Relaxed structures: Ia-3 Y2O3(110) on P63/mmc InSe(0001)

2 cells of Y2O3(110) on 11 of InSe(0001), with [001] along [5-4-10]; the film is strained by +1.9% and −4.4% in the plane and +1.1% along its normal. The learned potential PET-MAD placed the film on the substrate, for up to three pairs of terminations. DFT then relaxed up to 6 Å on each side of the interface, with the rest of the substrate held and the rest of the film rigid, and the same atoms of each slab alone.

The strained slab of Ia-3 Y2O3(110) alone (120 O and 80 Y atoms), relaxed in r2SCAN+rVV10:
200
Lattice="-2.0128 10.4589 0 -14.0897 -3.4863 0 0 0 30.72" pbc="T T F"
O -13.244 -3.095 6.684
O -14.173 -0.085 6.659
O -3.264 1.904 6.707
Y -8.654 2.257 6.72
O -7.205 3.878 6.684
O -11.315 5.391 6.707
O -8.135 6.887 6.659
Y -2.616 9.23 6.72
O -10.293 0.806 6.905
Y -5.321 2.737 6.926
Y -13.372 6.223 6.926
O -4.255 7.778 6.905
Y -12.421 1.05 6.99
O -6.952 1.104 7.034
O -15.004 4.59 7.034
Y -6.383 8.022 6.99
Y -2.151 3.783 7.146
Y -10.202 7.269 7.146
O -10.266 -2.398 7.167
O -4.228 4.575 7.167
Y -13.831 -1.765 8.311
Y -7.792 5.208 8.311
O -4.531 -0.811 8.356
O -12.582 2.676 8.356
O -1.175 -0.196 8.5
O -9.226 3.29 8.5
O -7.969 -1.424 8.583
Y -10.1 -0.793 8.593
O -1.931 5.549 8.583
Y -4.062 6.179 8.593
Y -3.106 0.933 8.694
Y -11.157 4.419 8.694
O -12.292 -0.173 8.774
O -6.254 6.799 8.774
Y -6.46 0.154 8.969
O -5.029 2.022 8.977
O -1.688 2.676 9.003
Y -14.511 3.64 8.969
O -13.081 5.508 8.977
O -9.739 6.163 9.003
O -13.384 -2.633 10.404
O -10.08 -2.271 10.396
Y -12.151 1.462 10.364
O -7.346 4.339 10.404
O -4.041 4.702 10.396
Y -6.113 8.435 10.364
O -10.041 0.652 10.489
O -4.003 7.625 10.489
Y -8.931 2.629 10.627
Y -1.862 4.33 10.573
Y -9.913 7.817 10.573
Y -2.892 9.601 10.627
O -6.121 -1.285 10.748
O -7.149 1.391 10.709
O -14.172 2.201 10.748
O -15.2 4.877 10.709
O -3.028 -0.086 10.78
O -11.079 3.401 10.78
Y -5.539 3.097 10.85
Y -13.591 6.583 10.85
O -1.58 2.77 12.144
O -9.631 6.256 12.144
Y -10.363 -0.831 12.198
O -12.389 0.229 12.206
Y -4.325 6.141 12.198
O -6.35 7.202 12.206
O -4.935 1.614 12.434
O -12.987 5.1 12.434
Y -13.66 -1.653 12.475
O -8.296 -1.433 12.518
Y -6.614 0.09 12.475
Y -14.665 3.576 12.475
Y -7.622 5.32 12.475
O -2.257 5.539 12.518
O -0.841 -0.049 12.742
O -8.892 3.437 12.742
O -11.652 -2.589 12.805
Y -2.866 1.012 12.752
O -5.614 4.383 12.805
Y -10.917 4.498 12.752
Y -1.662 4.08 14.103
Y -9.713 7.566 14.103
O -10.216 0.237 14.191
O -7.105 1.448 14.213
O -15.156 4.934 14.213
O -4.177 7.209 14.191
O -6.093 -1.215 14.256
Y -12.347 1.037 14.348
O -14.145 2.271 14.256
Y -6.308 8.009 14.348
Y -5.345 2.818 14.38
Y -13.397 6.305 14.38
O -13.946 -0.648 14.508
O -3.187 -0.473 14.463
O -11.239 3.013 14.463
O -7.908 6.324 14.508
Y -9.114 2.19 14.626
O -3.156 2.469 14.556
O -11.207 5.955 14.556
Y -3.076 9.163 14.626
O -11.554 -2.536 15.933
O -5.516 4.436 15.933
O -8.211 -1.889 16.037
Y -6.798 -0.006 16.006
Y -14.85 3.48 16.006
O -2.173 5.083 16.037
O -0.937 0.369 16.147
O -8.988 3.856 16.147
Y -10.135 -0.782 16.257
Y -3.093 0.964 16.257
Y -11.144 4.45 16.257
Y -4.096 6.191 16.257
O -5.25 1.556 16.369
O -13.301 5.043 16.369
Y -13.473 -1.556 16.507
O -12.06 0.327 16.478
Y -7.434 5.417 16.507
O -6.022 7.3 16.478
O -8.719 0.975 16.581
O -2.68 7.947 16.581
Y -5.121 3.221 17.889
Y -13.172 6.707 17.889
O -6.328 -0.915 18.006
O -3.03 -0.542 17.958
O -14.379 2.571 18.006
O -11.082 2.944 17.958
O -2.997 2.397 18.052
Y -8.889 2.594 18.133
O -11.048 5.883 18.052
Y -2.851 9.567 18.133
Y -1.889 4.372 18.167
Y -9.94 7.858 18.167
O -13.168 -3.01 18.302
O -10.058 -1.799 18.323
O -14.179 -0.349 18.258
O -7.129 3.963 18.302
O -4.019 5.174 18.323
O -8.141 6.623 18.258
Y -12.574 1.33 18.411
Y -6.536 8.303 18.411
O -8.645 1.014 19.689
O -2.606 7.987 19.689
Y -3.329 0.916 19.761
O -5.346 1.976 19.762
Y -11.38 4.402 19.761
O -13.398 5.462 19.762
Y -13.67 -1.634 20.031
O -11.98 -0.127 20.016
Y -6.612 0.085 20.015
Y -14.663 3.572 20.015
Y -7.631 5.338 20.031
O -5.942 6.845 20.016
O -1.259 0.322 20.069
O -9.31 3.808 20.069
O -7.881 -1.792 20.325
Y -9.9 -0.73 20.288
O -1.842 5.18 20.325
Y -3.862 6.243 20.288
O -4.603 -0.86 20.382
O -12.654 2.626 20.382
O -3.174 2.028 21.734
Y -8.717 2.385 21.677
O -11.226 5.514 21.734
Y -2.678 9.357 21.677
O -13.133 -2.941 21.771
O -14.157 -0.293 21.813
O -7.095 4.031 21.771
O -8.118 6.68 21.813
Y -5.301 2.815 21.92
Y -13.352 6.302 21.92
Y -12.398 1.067 22.039
O -6.901 1.106 22.014
O -14.952 4.593 22.014
Y -6.36 8.039 22.039
O -10.196 -2.179 22.081
O -10.189 0.72 22.133
O -4.158 4.793 22.081
O -4.15 7.692 22.133
Y -2.029 3.994 22.358
Y -10.08 7.481 22.358
O -4.553 -0.739 23.44
O -12.605 2.748 23.44
Y -13.91 -1.734 23.517
O -1.188 -0.098 23.526
O -9.239 3.388 23.526
Y -7.872 5.238 23.517
Y -10.137 -0.739 23.676
Y -3.071 1.021 23.694
Y -11.122 4.508 23.694
Y -4.098 6.233 23.676
O -8.006 -1.199 23.8
O -1.967 5.773 23.8
O -12.209 -0.454 23.91
Y -6.341 0.237 23.876
Y -14.392 3.723 23.876
O -6.17 6.519 23.91
O -5.094 2.029 23.988
O -13.145 5.515 23.988
O -1.696 2.65 24.069
O -9.747 6.136 24.069

The interface (66 In, 120 O, 66 Se and 80 Y atoms), relaxed in r2SCAN+rVV10:
332
Lattice="-2.0128 10.4589 0 -14.0897 -3.4863 0 0 0 56" pbc="T T F"
Se -14.083 -1.156 6.836
Se -10.058 -1.156 6.836
Se -6.032 -1.156 6.836
Se -12.07 2.33 6.836
Se -8.045 2.33 6.836
Se -4.019 2.33 6.836
Se -14.083 5.816 6.836
Se -10.058 5.816 6.836
Se -6.032 5.816 6.836
Se -2.006 5.816 6.836
Se -4.019 9.303 6.836
In -12.071 -2.317 8.105
In -14.084 1.17 8.105
In -10.058 1.17 8.105
In -6.033 1.17 8.105
In -2.007 1.17 8.105
In -12.071 4.656 8.105
In -8.045 4.656 8.105
In -4.02 4.656 8.105
In -10.058 8.142 8.105
In -6.033 8.142 8.105
In -2.007 8.142 8.105
In -12.077 -2.324 10.903
In -14.09 1.162 10.903
In -10.064 1.162 10.903
In -6.038 1.162 10.903
In -2.013 1.162 10.903
In -12.077 4.648 10.903
In -8.051 4.648 10.903
In -4.026 4.648 10.903
In -10.064 8.135 10.903
In -6.038 8.135 10.903
In -2.013 8.135 10.903
Se -14.09 -1.162 12.171
Se -10.064 -1.162 12.171
Se -6.038 -1.162 12.171
Se -12.077 2.324 12.171
Se -8.051 2.324 12.171
Se -4.026 2.324 12.171
Se -14.09 5.811 12.171
Se -10.064 5.811 12.171
Se -6.038 5.81 12.171
Se -2.013 5.811 12.171
Se -4.026 9.297 12.171
Se -12.077 -2.324 15.3
Se -14.09 1.162 15.3
Se -10.064 1.162 15.3
Se -6.038 1.162 15.3
Se -2.013 1.162 15.3
Se -12.077 4.648 15.3
Se -8.051 4.648 15.3
Se -4.026 4.648 15.3
Se -10.064 8.135 15.3
Se -6.038 8.135 15.3
Se -2.013 8.135 15.3
In -14.09 -1.162 16.567
In -10.064 -1.162 16.567
In -6.038 -1.162 16.567
In -12.077 2.324 16.567
In -8.051 2.324 16.567
In -4.026 2.324 16.567
In -14.09 5.811 16.567
In -10.064 5.811 16.567
In -6.038 5.81 16.567
In -2.013 5.811 16.567
In -4.026 9.297 16.567
In -14.09 -1.162 19.358
In -10.064 -1.162 19.358
In -6.038 -1.162 19.358
In -12.077 2.324 19.358
In -8.051 2.324 19.358
In -4.026 2.324 19.358
In -14.09 5.811 19.358
In -10.064 5.811 19.358
In -6.038 5.81 19.358
In -2.013 5.811 19.358
In -4.026 9.297 19.358
Se -12.077 -2.324 20.626
Se -14.09 1.162 20.626
Se -10.064 1.162 20.626
Se -6.038 1.162 20.626
Se -2.013 1.162 20.626
Se -12.077 4.648 20.626
Se -8.051 4.648 20.626
Se -4.026 4.648 20.626
Se -10.064 8.135 20.626
Se -6.038 8.135 20.626
Se -2.013 8.135 20.626
Se -14.09 -1.162 23.755
Se -10.064 -1.162 23.755
Se -6.038 -1.162 23.755
Se -12.077 2.324 23.755
Se -8.051 2.324 23.755
Se -4.026 2.324 23.755
Se -14.09 5.811 23.755
Se -10.064 5.811 23.755
Se -6.038 5.81 23.755
Se -2.013 5.811 23.755
Se -4.026 9.297 23.755
In -12.072 -2.321 25.044
In -14.094 1.169 25.027
In -10.072 1.157 25.01
In -6.041 1.165 24.99
In -2.013 1.163 25.015
In -12.068 4.641 25.014
In -8.051 4.646 25.023
In -10.065 8.138 25.034
In -6.034 8.13 24.993
In -2.01 8.134 25.012
In -4.03 4.652 25.065
In -6.017 1.127 27.747
In -10.087 1.019 27.771
In -14.149 1.194 27.826
In -2.021 1.161 27.809
In -12.079 4.633 27.802
In -8.037 4.632 27.811
In -6.047 8.092 27.759
In -2.002 8.078 27.797
In -10.098 8.162 27.828
In -12.006 -2.315 27.858
In -4.012 4.692 27.892
Se -6.001 -1.165 29.045
Se -8.089 2.252 28.985
Se -10.052 5.798 29.042
Se -14.092 -1.15 29.075
Se -12.061 2.284 29.06
Se -4.054 2.309 29.06
Se -14.074 5.776 29.065
Se -6.075 5.81 29.12
Se -4.025 9.28 29.054
Se -10.041 -1.192 29.212
Se -2.023 5.833 29.184
O -3.875 4.149 31.693
O -11.986 7.611 31.683
O -14.698 1.65 31.769
O -8.728 8.583 31.821
O -10.661 0.16 31.885
Y -12.778 0.627 31.85
O -15.371 6.279 31.938
O -4.676 7.119 31.925
Y -6.794 7.555 31.859
O -7.234 2.776 31.976
Y -8.966 1.541 32.118
Y -1.925 3.285 32.117
Y -10.038 6.738 32.13
Y -3 8.52 32.114
Y -5.139 2.495 32.325
Y -13.268 5.964 32.302
O -13.916 -1.038 32.434
O -3.139 1.457 32.4
O -11.273 4.923 32.365
O -7.939 5.881 32.374
Y -10.129 -1.443 33.441
Y -4.069 5.537 33.441
O -8.508 0.22 33.723
O -12.59 1.664 33.721
O -9.491 2.853 33.693
O -2.465 7.192 33.706
O -6.573 8.623 33.72
O -3.467 9.81 33.717
Y -13.762 -2.746 33.791
Y -14.729 2.485 33.848
Y -7.696 4.218 33.788
Y -6.693 -1.012 33.866
O -5.563 0.943 34.001
O -5.504 3.887 34.026
O -2.242 4.3 34.019
O -13.626 4.436 34.006
O -13.59 7.367 34.01
O -10.341 7.784 34.042
Y -3.458 0.153 34.142
Y -11.506 3.648 34.128
O -13.944 -1.142 35.427
O -7.9 5.831 35.413
O -10.601 -0.487 35.498
Y -9.202 1.406 35.533
O -4.555 6.487 35.502
Y -3.158 8.373 35.532
O -3.324 1.791 35.665
O -11.375 5.276 35.661
Y -12.526 0.612 35.764
Y -5.483 2.385 35.767
O -7.639 2.973 35.843
Y -13.535 5.876 35.762
O -15.692 6.459 35.847
Y -6.483 7.583 35.765
O -14.444 1.742 35.976
Y -1.767 3.344 36.005
Y -9.82 6.828 36.008
O -8.406 8.706 35.983
O -11.097 2.381 36.088
O -5.06 9.35 36.091
Y -13.549 -2.34 37.383
Y -7.511 4.632 37.383
O -8.718 0.496 37.5
O -5.421 0.869 37.452
O -5.387 3.808 37.546
O -13.472 4.355 37.452
O -13.438 7.295 37.546
O -2.68 7.469 37.5
Y -3.228 0.519 37.626
Y -11.28 4.005 37.626
Y -10.317 -1.189 37.66
Y -4.279 5.784 37.66
O -12.448 -0.388 37.817
O -1.468 1.888 37.795
O -2.479 4.549 37.751
O -9.519 5.374 37.795
O -6.41 6.585 37.817
O -10.531 8.035 37.751
Y -6.913 -0.745 37.904
Y -14.964 2.741 37.904
O -11.015 2.438 39.202
O -4.976 9.411 39.202
Y -5.708 2.323 39.256
O -7.734 3.384 39.265
Y -13.759 5.81 39.256
O -15.785 6.87 39.265
O -14.37 1.282 39.492
Y -9.005 1.502 39.533
Y -1.959 3.245 39.533
Y -10.01 6.731 39.533
O -8.332 8.255 39.492
Y -2.967 8.474 39.533
O -3.641 1.721 39.576
O -11.692 5.208 39.576
O -10.276 -0.381 39.801
Y -12.301 0.68 39.81
O -4.237 6.592 39.801
Y -6.263 7.653 39.81
O -6.997 0.565 39.864
O -15.049 4.052 39.864
Y -3.046 0.262 41.161
O -5.561 3.391 41.25
Y -11.097 3.748 41.161
O -13.612 6.877 41.25
O -1.439 1.939 41.314
O -2.45 4.602 41.271
O -9.49 5.426 41.314
O -10.502 8.088 41.271
Y -13.731 -2.781 41.406
Y -6.729 -1 41.438
Y -14.78 2.486 41.438
Y -7.692 4.191 41.406
O -12.622 -0.805 41.521
O -6.584 6.168 41.521
O -12.591 2.137 41.615
O -9.292 2.506 41.566
O -6.553 9.109 41.615
O -3.253 9.479 41.566
Y -10.498 -1.628 41.684
Y -4.46 5.345 41.684
O -6.899 0.618 42.991
O -14.951 4.104 42.991
O -3.556 1.265 43.095
Y -2.143 3.148 43.065
O -11.608 4.752 43.095
Y -10.195 6.635 43.065
O -10.372 0.038 43.205
O -4.333 7.01 43.205
Y -12.528 0.632 43.315
Y -5.48 2.373 43.315
Y -13.531 5.859 43.315
Y -6.49 7.605 43.315
O -14.685 1.225 43.427
O -8.647 8.197 43.427
O -7.405 3.482 43.537
O -15.457 6.968 43.537
Y -8.818 1.599 43.565
O -4.064 4.129 43.639
O -12.115 7.615 43.639
Y -2.78 8.571 43.565
Y -6.503 -0.573 44.943
Y -14.555 2.914 44.943
O -12.463 -0.896 44.991
O -1.654 2.217 45.048
O -9.705 5.704 45.048
O -6.425 6.076 44.991
O -12.422 2.068 45.087
O -6.383 9.041 45.087
Y -10.253 -1.222 45.185
Y -3.27 0.552 45.208
Y -11.321 4.038 45.208
Y -4.214 5.751 45.185
O -9.523 2.801 45.332
O -3.484 9.773 45.332
Y -13.958 -2.514 45.439
O -8.51 0.164 45.377
O -5.398 1.383 45.403
Y -7.92 4.459 45.439
O -13.449 4.87 45.403
O -2.471 7.137 45.377
Y -12.725 0.565 46.784
O -14.765 1.611 46.763
O -3.939 4.167 46.781
Y -6.687 7.537 46.784
O -11.99 7.653 46.781
O -8.727 8.584 46.763
O -10.691 -0.071 47.12
O -7.34 3.02 47.091
Y -1.943 3.227 47.106
O -15.391 6.506 47.091
Y -9.994 6.713 47.106
O -4.652 6.902 47.12
Y -9.034 1.465 47.23
Y -2.996 8.437 47.23
O -14.018 -1.186 47.443
O -3.215 1.325 47.36
O -11.266 4.811 47.36
O -7.979 5.787 47.443
Y -5.267 2.404 47.486
Y -13.318 5.89 47.486
Y -9.999 -1.579 48.651
O -8.484 0.047 48.743
O -12.563 1.689 48.684
Y -3.961 5.394 48.651
O -2.445 7.02 48.743
O -6.524 8.662 48.684
Y -6.695 -1.081 48.821
Y -14.747 2.406 48.821
Y -13.744 -2.759 48.856
Y -7.706 4.214 48.856
O -5.501 0.836 48.986
O -9.46 2.973 48.967
O -13.552 4.323 48.986
O -3.422 9.946 48.967
Y -3.506 -0.003 49.063
Y -11.558 3.484 49.063
O -5.624 4.059 49.147
O -2.13 4.221 49.063
O -13.675 7.546 49.147
O -10.181 7.707 49.063

The strained slab of Ia-3 Y2O3(110) alone (120 O and 80 Y atoms), relaxed in r2SCAN+rVV10:
200
Lattice="-2.0128 10.4589 0 -14.0897 -3.4863 0 0 0 30.72" pbc="T T F"
O -3.91 4.118 6.647
O -11.961 7.604 6.647
O -14.695 1.62 6.704
O -8.656 8.592 6.704
O -10.68 0.157 6.81
Y -12.801 0.572 6.805
O -7.269 2.739 6.841
O -15.321 6.227 6.842
O -4.642 7.13 6.81
Y -6.762 7.544 6.805
Y -1.964 3.284 7.031
Y -10.015 6.77 7.031
Y -8.98 1.504 7.056
Y -2.941 8.476 7.056
Y -5.177 2.479 7.241
Y -13.228 5.965 7.241
O -13.96 -1.098 7.294
O -3.175 1.437 7.297
O -11.226 4.923 7.297
O -7.921 5.875 7.295
Y -10.12 -1.457 8.358
Y -4.082 5.516 8.359
O -9.489 2.824 8.627
O -3.451 9.796 8.627
Y -13.754 -2.764 8.701
O -8.501 0.195 8.654
O -12.593 1.632 8.657
Y -7.716 4.21 8.703
O -2.463 7.168 8.654
O -6.554 8.605 8.657
Y -6.674 -1.024 8.774
Y -14.725 2.462 8.774
O -5.562 0.929 8.932
O -5.535 3.872 8.945
O -2.254 4.288 8.947
O -13.613 4.415 8.932
O -13.585 7.358 8.945
O -10.305 7.774 8.947
Y -3.447 0.149 9.051
Y -11.498 3.635 9.052
O -13.938 -1.157 10.336
O -7.9 5.816 10.336
O -10.596 -0.502 10.43
O -4.558 6.471 10.43
Y -9.197 1.388 10.462
Y -3.159 8.361 10.462
O -3.321 1.777 10.586
O -11.373 5.264 10.586
Y -12.519 0.599 10.696
Y -5.484 2.372 10.688
Y -13.535 5.859 10.688
Y -6.481 7.572 10.696
O -7.64 2.958 10.773
O -15.691 6.444 10.773
O -14.442 1.723 10.905
Y -1.764 3.33 10.926
Y -9.815 6.816 10.926
O -8.403 8.695 10.905
O -11.093 2.368 11.015
O -5.055 9.34 11.015
Y -13.546 -2.356 12.307
Y -7.508 4.616 12.307
O -8.715 0.48 12.425
O -5.418 0.853 12.377
O -13.469 4.339 12.377
O -2.677 7.453 12.425
O -5.384 3.792 12.471
O -13.436 7.279 12.471
Y -10.315 -1.205 12.585
Y -3.226 0.503 12.551
Y -11.277 3.989 12.551
Y -4.276 5.767 12.585
O -12.445 -0.404 12.742
O -1.465 1.872 12.72
O -2.477 4.532 12.676
O -9.517 5.358 12.72
O -6.407 6.569 12.742
O -10.528 8.019 12.676
Y -6.91 -0.761 12.829
Y -14.962 2.725 12.829
O -11.012 2.422 14.127
O -4.974 9.395 14.127
Y -5.705 2.307 14.181
O -7.731 3.368 14.19
Y -13.757 5.794 14.181
O -15.783 6.854 14.19
O -14.367 1.266 14.417
O -8.329 8.239 14.417
Y -9.003 1.486 14.458
O -3.638 1.705 14.501
Y -1.956 3.228 14.458
O -11.689 5.191 14.501
Y -10.007 6.715 14.458
Y -2.964 8.458 14.458
O -10.273 -0.397 14.726
Y -12.298 0.664 14.735
O -4.235 6.576 14.726
Y -6.26 7.637 14.735
O -6.995 0.549 14.789
O -15.046 4.035 14.789
Y -3.043 0.246 16.086
Y -11.094 3.732 16.086
O -1.436 1.923 16.239
O -5.558 3.375 16.174
O -2.448 4.586 16.196
O -9.487 5.41 16.239
O -13.61 6.861 16.174
O -10.499 8.072 16.196
Y -13.728 -2.798 16.331
Y -7.689 4.175 16.331
Y -6.726 -1.016 16.363
O -12.62 -0.821 16.446
Y -14.777 2.47 16.363
O -6.581 6.152 16.446
O -12.588 2.121 16.54
O -9.289 2.49 16.492
O -6.55 9.093 16.54
O -3.25 9.463 16.492
Y -10.495 -1.644 16.609
Y -4.457 5.329 16.609
O -6.896 0.602 17.916
O -14.948 4.088 17.916
O -3.554 1.249 18.02
Y -2.141 3.132 17.99
O -11.605 4.735 18.02
Y -10.192 6.618 17.99
O -10.369 0.022 18.13
O -4.331 6.994 18.13
Y -12.525 0.616 18.24
Y -5.477 2.357 18.24
Y -13.529 5.843 18.24
Y -6.487 7.589 18.24
O -14.682 1.209 18.352
O -8.644 8.181 18.352
Y -8.815 1.583 18.49
O -7.403 3.465 18.462
O -15.454 6.952 18.462
Y -2.777 8.555 18.49
O -4.061 4.113 18.564
O -12.113 7.599 18.564
O -12.46 -0.913 19.916
Y -6.5 -0.589 19.867
Y -14.552 2.898 19.867
O -6.422 6.06 19.916
O -12.419 2.052 20.012
O -1.651 2.201 19.973
O -9.703 5.688 19.973
O -6.381 9.025 20.012
Y -10.25 -1.238 20.11
Y -3.267 0.536 20.133
Y -11.318 4.022 20.133
Y -4.212 5.735 20.11
O -8.507 0.148 20.302
O -5.395 1.367 20.328
O -9.52 2.785 20.257
O -13.446 4.854 20.328
O -2.469 7.121 20.302
O -3.481 9.757 20.257
Y -13.956 -2.53 20.364
Y -7.917 4.443 20.364
Y -12.722 0.549 21.709
O -14.762 1.595 21.688
O -3.936 4.151 21.705
Y -6.684 7.521 21.709
O -11.987 7.637 21.705
O -8.724 8.567 21.688
O -10.688 -0.087 22.045
O -7.337 3.004 22.015
Y -1.94 3.211 22.031
O -15.388 6.49 22.015
Y -9.992 6.697 22.031
O -4.649 6.886 22.045
Y -9.031 1.448 22.155
Y -2.993 8.421 22.155
O -3.212 1.309 22.285
O -11.263 4.795 22.285
O -14.015 -1.202 22.368
Y -5.264 2.388 22.411
O -7.977 5.77 22.368
Y -13.316 5.874 22.411
Y -9.996 -1.595 23.576
O -12.56 1.673 23.609
Y -3.958 5.377 23.576
O -6.522 8.646 23.609
Y -6.693 -1.097 23.746
O -8.481 0.031 23.668
Y -14.744 2.39 23.746
O -2.442 7.004 23.668
Y -13.742 -2.775 23.781
Y -7.703 4.198 23.781
O -5.498 0.82 23.912
O -9.458 2.957 23.892
O -13.549 4.307 23.912
O -3.419 9.93 23.892
Y -3.504 -0.019 23.988
Y -11.555 3.468 23.988
O -2.127 4.205 23.988
O -10.179 7.691 23.988
O -5.621 4.043 24.072
O -13.672 7.53 24.072
